Relaxed structures from a DFT study of HNEtMe adsorbed on bare Co(0001)

They can include metastable forms and reference structures, such as a clean host or a free molecule. Learned potentials proposed many of the starting structures, and made any amorphous part.

A slab (C3Co64H9N, net moment 115.3 μB), relaxed in r2SCAN+rVV10 with the first 32 atoms held:
77
Lattice="9.8533 0 0 -4.9267 8.5332 0 0 0 27" pbc="T T F"
Co 0 1.422 5
Co 2.463 1.422 5
Co 4.927 1.422 5
Co 7.39 1.422 5
Co -1.232 3.555 5
Co 1.232 3.555 5
Co 3.695 3.555 5
Co 6.158 3.555 5
Co -2.463 5.689 5
Co 0 5.689 5
Co 2.463 5.689 5
Co 4.927 5.689 5
Co -3.695 7.822 5
Co -1.232 7.822 5
Co 1.232 7.822 5
Co 3.695 7.822 5
Co 1.232 0.711 7.001
Co 3.695 0.711 7.001
Co 6.158 0.711 7.001
Co 8.622 0.711 7.001
Co 0 2.844 7.001
Co 2.463 2.844 7.001
Co 4.927 2.844 7.001
Co 7.39 2.844 7.001
Co -1.232 4.978 7.001
Co 1.232 4.978 7.001
Co 3.695 4.978 7.001
Co 6.158 4.978 7.001
Co -2.463 7.111 7.001
Co 0 7.111 7.001
Co 2.463 7.111 7.001
Co 4.927 7.111 7.001
Co 4.885 1.451 9.049
Co 1.19 3.587 9.048
Co -1.269 7.842 9.05
Co -0.021 1.433 9.098
Co 2.399 1.433 9.092
Co 7.352 1.448 9.053
Co -1.273 3.578 9.051
Co 3.658 3.577 9.05
Co 6.118 3.58 9.07
Co -2.507 5.713 9.053
Co -0.041 5.714 9.063
Co 2.423 5.712 9.062
Co 4.889 5.712 9.051
Co 1.189 7.846 9.061
Co 3.649 7.843 9.053
Co -3.736 7.87 9.096
Co 3.678 0.733 10.96
Co 6.121 0.733 10.981
Co 8.576 0.728 10.977
Co -0.034 2.881 10.97
Co 2.44 2.881 10.961
Co 4.888 2.863 10.996
Co 7.356 2.866 10.985
Co -1.266 4.997 10.985
Co 1.198 4.999 10.99
Co 3.662 4.997 10.988
Co 6.124 5 10.99
Co -2.488 7.123 10.971
Co -0.033 7.132 10.989
Co 2.426 7.126 10.986
Co 4.885 7.119 10.97
Co 1.194 0.731 11.228
H 8.479 0.593 13.313
N 1.345 0.822 13.352
H 2.219 1.348 13.366
H 0.238 2.581 13.529
H -2.428 7.617 13.596
H -4.159 7.392 13.869
C -3.322 8.072 14.029
C 0.355 1.647 14.091
C 8.871 0.966 14.27
H 8.143 1.678 14.66
H 8.925 0.118 14.955
H 0.774 1.904 15.074
H -3.169 8.216 15.106

A slab (C3Co64H9N, net moment 115.3 μB), relaxed in r2SCAN+rVV10 with the first 32 atoms held:
77
Lattice="9.8533 0 0 -4.9267 8.5332 0 0 0 27" pbc="T T F"
Co 0 1.422 5
Co 2.463 1.422 5
Co 4.927 1.422 5
Co 7.39 1.422 5
Co -1.232 3.555 5
Co 1.232 3.555 5
Co 3.695 3.555 5
Co 6.158 3.555 5
Co -2.463 5.689 5
Co 0 5.689 5
Co 2.463 5.689 5
Co 4.927 5.689 5
Co -3.695 7.822 5
Co -1.232 7.822 5
Co 1.232 7.822 5
Co 3.695 7.822 5
Co 1.232 0.711 7.001
Co 3.695 0.711 7.001
Co 6.158 0.711 7.001
Co 8.622 0.711 7.001
Co 0 2.844 7.001
Co 2.463 2.844 7.001
Co 4.927 2.844 7.001
Co 7.39 2.844 7.001
Co -1.232 4.978 7.001
Co 1.232 4.978 7.001
Co 3.695 4.978 7.001
Co 6.158 4.978 7.001
Co -2.463 7.111 7.001
Co 0 7.111 7.001
Co 2.463 7.111 7.001
Co 4.927 7.111 7.001
Co -1.267 7.843 9.049
Co -0.021 1.434 9.089
Co 2.401 1.434 9.095
Co 4.886 1.449 9.052
Co 7.35 1.448 9.053
Co -1.274 3.577 9.053
Co 1.192 3.584 9.051
Co 3.657 3.575 9.052
Co 6.119 3.579 9.072
Co -2.507 5.711 9.053
Co -0.042 5.713 9.063
Co 2.423 5.712 9.06
Co 4.89 5.711 9.051
Co 1.19 7.846 9.063
Co 3.65 7.843 9.051
Co -3.736 7.87 9.093
Co 3.681 0.728 10.963
Co 6.125 0.73 10.989
Co 8.576 0.732 10.968
Co -0.042 2.874 10.967
Co 2.438 2.878 10.971
Co 4.893 2.863 10.993
Co 7.358 2.863 10.994
Co -1.266 4.998 10.989
Co 1.197 5 10.984
Co 3.662 4.998 10.984
Co 6.124 5 10.994
Co -2.487 7.116 10.965
Co -0.034 7.131 10.993
Co 2.428 7.13 10.985
Co 4.886 7.117 10.969
Co 1.199 0.729 11.21
N 1.314 0.699 13.334
H 2.291 2.539 13.375
H 2.183 0.178 13.456
H 5.099 7.477 13.535
H 9.142 0.45 13.823
H 0.584 2.597 13.797
C 1.508 2.032 13.953
C -4.69 8.468 13.988
H -4.519 8.353 15.062
C 1.907 2.006 15.419
H 2.796 1.389 15.57
H 2.149 3.02 15.742
H 1.113 1.635 16.067

A slab (C3Co64H9N, net moment 115.3 μB), relaxed in r2SCAN+rVV10 with the first 32 atoms held:
77
Lattice="9.8533 0 0 -4.9267 8.5332 0 0 0 27" pbc="T T F"
Co 0 1.422 5
Co 2.463 1.422 5
Co 4.927 1.422 5
Co 7.39 1.422 5
Co -1.232 3.555 5
Co 1.232 3.555 5
Co 3.695 3.555 5
Co 6.158 3.555 5
Co -2.463 5.689 5
Co 0 5.689 5
Co 2.463 5.689 5
Co 4.927 5.689 5
Co -3.695 7.822 5
Co -1.232 7.822 5
Co 1.232 7.822 5
Co 3.695 7.822 5
Co 1.232 0.711 7.001
Co 3.695 0.711 7.001
Co 6.158 0.711 7.001
Co 8.622 0.711 7.001
Co 0 2.844 7.001
Co 2.463 2.844 7.001
Co 4.927 2.844 7.001
Co 7.39 2.844 7.001
Co -1.232 4.978 7.001
Co 1.232 4.978 7.001
Co 3.695 4.978 7.001
Co 6.158 4.978 7.001
Co -2.463 7.111 7.001
Co 0 7.111 7.001
Co 2.463 7.111 7.001
Co 4.927 7.111 7.001
Co 3.649 7.842 9.05
Co -0.019 1.434 9.091
Co 2.402 1.434 9.097
Co 4.884 1.448 9.052
Co 7.351 1.448 9.05
Co -1.273 3.577 9.052
Co 1.192 3.587 9.051
Co 3.656 3.577 9.05
Co 6.118 3.58 9.069
Co -2.507 5.711 9.051
Co -0.042 5.713 9.064
Co 2.423 5.713 9.063
Co 4.889 5.71 9.051
Co -1.268 7.844 9.051
Co 1.191 7.845 9.063
Co -3.737 7.87 9.091
Co 3.676 0.727 10.971
Co 6.126 0.732 10.984
Co 8.575 0.727 10.967
Co -0.037 2.877 10.968
Co 2.433 2.881 10.969
Co 4.892 2.866 10.987
Co 7.358 2.864 10.987
Co -1.266 4.996 10.988
Co 1.198 5.001 10.992
Co 3.662 4.997 10.988
Co 6.124 5.002 10.996
Co -2.491 7.114 10.963
Co -0.033 7.129 10.99
Co 2.429 7.13 10.991
Co 4.885 7.115 10.966
Co 1.197 0.732 11.214
N 1.234 0.644 13.336
H 3.315 0.719 13.373
H 8.996 0.748 13.539
H -3.705 8.166 13.466
H 2.513 2.233 13.771
H -0.001 2.272 13.817
C 2.486 1.153 13.945
C 0.032 1.195 13.989
H 0.02 0.996 15.064
C 2.665 0.821 15.418
H -2.355 8.279 15.589
H 3.666 1.121 15.732
H 1.95 1.338 16.056

A slab (C3Co64H9N, net moment 115.4 μB), relaxed in r2SCAN+rVV10 with the first 32 atoms held:
77
Lattice="9.8533 0 0 -4.9267 8.5332 0 0 0 27" pbc="T T F"
Co 0 1.422 5
Co 2.463 1.422 5
Co 4.927 1.422 5
Co 7.39 1.422 5
Co -1.232 3.555 5
Co 1.232 3.555 5
Co 3.695 3.555 5
Co 6.158 3.555 5
Co -2.463 5.689 5
Co 0 5.689 5
Co 2.463 5.689 5
Co 4.927 5.689 5
Co -3.695 7.822 5
Co -1.232 7.822 5
Co 1.232 7.822 5
Co 3.695 7.822 5
Co 1.232 0.711 7.001
Co 3.695 0.711 7.001
Co 6.158 0.711 7.001
Co 8.622 0.711 7.001
Co 0 2.844 7.001
Co 2.463 2.844 7.001
Co 4.927 2.844 7.001
Co 7.39 2.844 7.001
Co -1.232 4.978 7.001
Co 1.232 4.978 7.001
Co 3.695 4.978 7.001
Co 6.158 4.978 7.001
Co -2.463 7.111 7.001
Co 0 7.111 7.001
Co 2.463 7.111 7.001
Co 4.927 7.111 7.001
Co -1.273 3.574 9.049
Co -2.509 5.713 9.049
Co 4.888 5.711 9.049
Co 3.647 7.841 9.05
Co -0.02 1.433 9.099
Co 2.4 1.433 9.095
Co 4.884 1.448 9.052
Co 7.35 1.446 9.052
Co 1.19 3.584 9.051
Co 3.656 3.575 9.051
Co 6.116 3.577 9.069
Co -0.041 5.713 9.059
Co 2.423 5.711 9.061
Co -1.27 7.843 9.051
Co 1.189 7.846 9.063
Co -3.737 7.872 9.101
Co 3.675 0.734 10.966
Co 6.124 0.731 10.988
Co 8.573 0.723 10.972
Co -0.036 2.874 10.975
Co 2.439 2.873 10.969
Co 4.887 2.861 10.996
Co 7.355 2.862 10.983
Co -1.268 4.997 10.974
Co 1.201 5.001 10.983
Co 3.661 4.996 10.987
Co 6.122 4.996 10.985
Co -2.487 7.12 10.969
Co -0.031 7.13 10.986
Co 2.426 7.129 10.991
Co 4.879 7.117 10.966
Co 1.192 0.729 11.251
H -0.094 3.1 13.221
N 1.247 0.646 13.392
H -2.359 7.528 13.403
H 9.02 0.712 13.647
H 2.011 1.292 13.583
H -4.065 7.132 13.686
C -3.276 7.855 13.902
C 0.055 1.129 14.136
C -0.015 2.635 14.213
H 0.869 3.053 14.701
H -0.899 2.942 14.774
H -3.103 7.886 14.985
H 0.089 0.717 15.153

A slab (C3Co64H9N, net moment 115.4 μB), relaxed in r2SCAN+rVV10 with the first 32 atoms held:
77
Lattice="9.8533 0 0 -4.9267 8.5332 0 0 0 27" pbc="T T F"
Co 0 1.422 5
Co 2.463 1.422 5
Co 4.927 1.422 5
Co 7.39 1.422 5
Co -1.232 3.555 5
Co 1.232 3.555 5
Co 3.695 3.555 5
Co 6.158 3.555 5
Co -2.463 5.689 5
Co 0 5.689 5
Co 2.463 5.689 5
Co 4.927 5.689 5
Co -3.695 7.822 5
Co -1.232 7.822 5
Co 1.232 7.822 5
Co 3.695 7.822 5
Co 1.232 0.711 7.001
Co 3.695 0.711 7.001
Co 6.158 0.711 7.001
Co 8.622 0.711 7.001
Co 0 2.844 7.001
Co 2.463 2.844 7.001
Co 4.927 2.844 7.001
Co 7.39 2.844 7.001
Co -1.232 4.978 7.001
Co 1.232 4.978 7.001
Co 3.695 4.978 7.001
Co 6.158 4.978 7.001
Co -2.463 7.111 7.001
Co 0 7.111 7.001
Co 2.463 7.111 7.001
Co 4.927 7.111 7.001
Co -0.041 1.447 9.063
Co 2.422 1.447 9.063
Co 4.886 1.448 9.059
Co 7.349 1.447 9.058
Co -1.272 3.58 9.058
Co 1.19 3.578 9.055
Co 3.653 3.58 9.06
Co 6.116 3.58 9.061
Co -2.506 5.712 9.059
Co -0.044 5.72 9.067
Co 2.423 5.719 9.065
Co 4.886 5.713 9.059
Co -3.736 7.849 9.056
Co -1.268 7.845 9.067
Co 1.19 7.842 9.081
Co 3.65 7.846 9.067
Co 1.196 0.732 10.992
Co 3.654 0.739 10.984
Co 6.124 0.743 10.983
Co 8.593 0.738 10.985
Co -0.034 2.866 10.992
Co 2.428 2.867 10.993
Co 4.892 2.866 10.989
Co 7.354 2.865 10.987
Co -1.27 4.989 10.981
Co 1.198 4.983 10.969
Co 3.662 4.991 10.981
Co 6.122 4.997 10.985
Co -2.506 7.131 10.978
Co -0.041 7.136 11.026
Co 2.436 7.134 11.019
Co 4.899 7.13 10.981
H -0.066 7.139 13.036
H 2.408 7.226 13.117
H -1.274 5.03 13.758
H 1.167 5.16 13.896
H -2.188 6.501 14.088
C -0.051 6.771 14.116
C 2.355 6.797 14.159
H 3.238 6.173 14.292
C -1.291 5.944 14.364
N 1.155 6.05 14.388
H -0.054 7.695 14.701
H 2.407 7.657 14.831
H -1.357 5.657 15.414

The free adsorbate (C3H9N), relaxed in r2SCAN+rVV10:
13
C3H9N
C -1.541 0.32 0.107
C -0.149 0.927 0.04
N 0.775 0.087 -0.714
C 1.171 -1.118 -0.003
H -2.229 1.001 0.609
H -1.546 -0.618 0.663
H -1.916 0.122 -0.898
H -0.201 1.893 -0.467
H 0.212 1.118 1.067
H 1.603 0.627 -0.931
H 0.331 -1.812 0.057
H 1.967 -1.619 -0.553
H 1.523 -0.927 1.025

A slab (C3Co64H9N, net moment 103.6 μB), relaxed in rev-vdW-DF2 with the first 32 atoms held:
77
Lattice="9.8918 0 0 -4.9459 8.5665 0 0 0 27.1053" pbc="T T F"
Co 0 1.428 5.019
Co 2.473 1.428 5.019
Co 4.946 1.428 5.019
Co 7.419 1.428 5.019
Co -1.237 3.569 5.019
Co 1.237 3.569 5.019
Co 3.709 3.569 5.019
Co 6.182 3.569 5.019
Co -2.473 5.711 5.019
Co 0 5.711 5.019
Co 2.473 5.711 5.019
Co 4.946 5.711 5.019
Co -3.709 7.853 5.019
Co -1.237 7.853 5.019
Co 1.237 7.853 5.019
Co 3.709 7.853 5.019
Co 1.237 0.714 7.028
Co 3.709 0.714 7.028
Co 6.182 0.714 7.028
Co 8.656 0.714 7.028
Co 0 2.855 7.028
Co 2.473 2.855 7.028
Co 4.946 2.855 7.028
Co 7.419 2.855 7.028
Co -1.237 4.997 7.028
Co 1.237 4.997 7.028
Co 3.709 4.997 7.028
Co 6.182 4.997 7.028
Co -2.473 7.139 7.028
Co 0 7.139 7.028
Co 2.473 7.139 7.028
Co 4.946 7.139 7.028
Co 0.027 1.411 9.095
Co 2.461 1.409 9.091
Co 4.956 1.427 9.061
Co 7.431 1.425 9.065
Co -1.229 3.561 9.064
Co 1.244 3.566 9.058
Co 3.722 3.563 9.062
Co 6.192 3.563 9.071
Co -2.466 5.704 9.063
Co 0.01 5.705 9.067
Co 2.483 5.705 9.068
Co 4.957 5.705 9.063
Co -1.225 7.844 9.057
Co 1.246 7.847 9.067
Co 3.717 7.846 9.063
Co -3.7 7.869 9.091
Co 3.739 0.712 10.987
Co 6.185 0.71 11.01
Co 8.644 0.705 11.002
Co 0.003 2.871 10.995
Co 2.492 2.868 10.987
Co 4.952 2.851 11.018
Co 7.424 2.854 11.011
Co -1.23 4.993 11.013
Co 1.244 4.995 11.014
Co 3.717 4.992 11.016
Co 6.188 4.992 11.012
Co -2.453 7.122 10.993
Co 0.009 7.134 11.015
Co 2.475 7.13 11.01
Co 4.943 7.12 10.995
Co 1.234 0.705 11.199
H 8.545 0.594 13.335
N 1.406 0.8 13.327
H 2.282 1.343 13.311
H 0.29 2.565 13.52
H -2.351 7.636 13.56
H -4.084 7.392 13.889
C -3.246 8.09 14.014
C 0.421 1.625 14.085
C 8.976 0.942 14.294
H 8.261 1.655 14.729
H 9.046 0.072 14.963
H 0.866 1.886 15.065
H -3.062 8.254 15.092

A slab (C3Co64H9N, net moment 105.7 μB), relaxed in vdW-DF2 with the first 32 atoms held:
77
Lattice="10.2031 0 0 -5.1016 8.8362 0 0 0 27.9585" pbc="T T F"
Co 0 1.472 5.178
Co 2.55 1.472 5.178
Co 5.102 1.472 5.178
Co 7.652 1.472 5.178
Co -1.276 3.681 5.178
Co 1.276 3.681 5.178
Co 3.826 3.681 5.178
Co 6.377 3.681 5.178
Co -2.55 5.891 5.178
Co 0 5.891 5.178
Co 2.55 5.891 5.178
Co 5.102 5.891 5.178
Co -3.826 8.1 5.178
Co -1.276 8.1 5.178
Co 1.276 8.1 5.178
Co 3.826 8.1 5.178
Co 1.276 0.736 7.249
Co 3.826 0.736 7.249
Co 6.377 0.736 7.249
Co 8.928 0.736 7.249
Co 0 2.945 7.249
Co 2.55 2.945 7.249
Co 5.102 2.945 7.249
Co 7.652 2.945 7.249
Co -1.276 5.155 7.249
Co 1.276 5.155 7.249
Co 3.826 5.155 7.249
Co 6.377 5.155 7.249
Co -2.55 7.363 7.249
Co 0 7.363 7.249
Co 2.55 7.363 7.249
Co 5.102 7.363 7.249
Co 5.115 1.47 9.348
Co -1.266 3.672 9.35
Co 1.286 3.678 9.345
Co 3.842 3.673 9.349
Co -2.541 5.881 9.349
Co 5.116 5.883 9.35
Co -1.26 8.09 9.345
Co 0.035 1.452 9.392
Co 2.537 1.45 9.39
Co 7.666 1.469 9.35
Co 6.389 3.675 9.362
Co 0.013 5.884 9.357
Co 2.564 5.883 9.357
Co -3.815 8.12 9.389
Co 1.287 8.093 9.356
Co 3.836 8.092 9.35
Co 3.861 0.732 11.332
Co 8.918 0.727 11.342
Co 0.005 2.963 11.337
Co 2.573 2.959 11.332
Co -2.526 7.343 11.333
Co 5.101 7.343 11.34
Co 6.384 0.732 11.356
Co 5.11 2.939 11.363
Co 7.662 2.941 11.357
Co -1.266 5.148 11.358
Co 3.837 5.148 11.361
Co 6.386 5.149 11.358
Co 1.286 5.151 11.359
Co 0.012 7.357 11.359
Co 2.557 7.354 11.357
Co 1.273 0.726 11.599
H 2.354 1.344 13.835
H 8.895 0.713 13.935
N 1.476 0.822 13.865
H 0.398 2.613 14.096
H -2.46 7.903 14.096
H -4.177 7.686 14.454
C -3.332 8.364 14.56
C 0.513 1.679 14.651
C 9.351 1.024 14.879
H 8.679 1.746 15.349
H 9.416 0.151 15.53
H 0.971 1.92 15.62
H -3.129 8.526 15.626

The free adsorbate (C3H9N), relaxed in rev-vdW-DF2:
13
C3H9N
C -1.849 0.118 -0.268
C -0.462 -0.465 -0.043
N 0.563 0.569 -0.131
C 1.901 0.068 0.151
H -2.617 -0.667 -0.221
H -1.908 0.609 -1.249
H -2.091 0.866 0.503
H -0.432 -1.003 0.932
H -0.24 -1.219 -0.818
H 0.333 1.326 0.517
H 2.196 -0.642 -0.637
H 2.619 0.899 0.14
H 1.986 -0.46 1.125

The free adsorbate (C3H9N), relaxed in vdW-DF2:
13
C3H9N
C -1.867 0.118 -0.272
C -0.471 -0.472 -0.042
N 0.568 0.574 -0.131
C 1.924 0.067 0.152
H -2.63 -0.661 -0.222
H -1.924 0.601 -1.249
H -2.104 0.865 0.491
H -0.444 -1 0.929
H -0.249 -1.219 -0.81
H 0.345 1.319 0.527
H 2.215 -0.632 -0.635
H 2.631 0.897 0.145
H 2.007 -0.458 1.118
